Relaxed crystal structures

Sc5Ru3 (P63/mcm), relaxed in r2SCAN:
{"group": "P6_3/mcm", "cell": {"a": 7.704, "c": 5.86}, "sites": [["Sc", "4d", "1/3", "2/3", 0], ["Sc", "6g", 0.2588, 0, 0.25], ["Ru", "6g", 0.6032, 0, 0.25]]}

ScRu2Si (Fm-3m), relaxed in r2SCAN:
{"group": "Fm-3m", "cell": {"a": 6.081}, "sites": [["Sc", "4a", 0, 0, 0], ["Si", "4b", 0.5, 0.5, 0.5], ["Ru", "8c", 0.25, 0.25, 0.25]]}

ScRu2Be (Fm-3m), relaxed in r2SCAN:
{"group": "Fm-3m", "cell": {"a": 5.998}, "sites": [["Sc", "4a", 0, 0, 0], ["Be", "4b", 0.5, 0.5, 0.5], ["Ru", "8c", 0.25, 0.25, 0.25]]}

ScRu4Si3 (Im-3m), relaxed in r2SCAN:
{"group": "Im-3m", "cell": {"a": 5.938}, "sites": [["Sc", "2a", 0, 0, 0], ["Si", "6b", 0, 0.5, 0.5], ["Ru", "8c", 0.25, 0.25, 0.25]]}

ScRu4Si3 (P4/mmm), relaxed in r2SCAN:
{"group": "P4/mmm", "cell": {"a": 4.187, "c": 5.99}, "sites": [["Sc", "1a", 0, 0, 0], ["Si", "1c", 0.5, 0.5, 0], ["Si", "1b", 0, 0, 0.5], ["Si", "1d", 0.5, 0.5, 0.5], ["Ru", "4i", 0, 0.5, 0.2672]]}

ScFeRu3Si3 (R-3m), relaxed in r2SCAN:
{"group": "R-3m", "cell": {"a": 8.33, "c": 5.065}, "sites": [["Sc", "3a", 0, 0, 0], ["Fe", "3b", 0, 0, 0.5], ["Ru", "9d", 0.5, 0, 0.5], ["Si", "9e", 0.5, 0, 0]]}

ScRu5Si4 (C2/m), relaxed in r2SCAN:
{"group": "C2/m", "cell": {"a": 12.554, "b": 4.166, "c": 5.156, "beta": 106.23}, "sites": [["Sc", "2a", 0, 0, 0], ["Ru", "2c", 0, 0, 0.5], ["Ru", "4i", 0.2056, 0, 0.3142], ["Ru", "4i", 0.3906, 0, 0.1074], ["Si", "4i", 0.199, 0, 0.7965], ["Si", "4i", 0.4021, 0, 0.6109]]}

ScRu4Si3 (I4/mmm), relaxed in r2SCAN:
{"group": "I4/mmm", "cell": {"a": 4.189, "c": 11.969}, "sites": [["Sc", "2a", 0, 0, 0], ["Si", "2b", 0, 0, 0.5], ["Si", "4e", 0, 0, 0.2483], ["Ru", "8g", 0, 0.5, 0.1336]]}
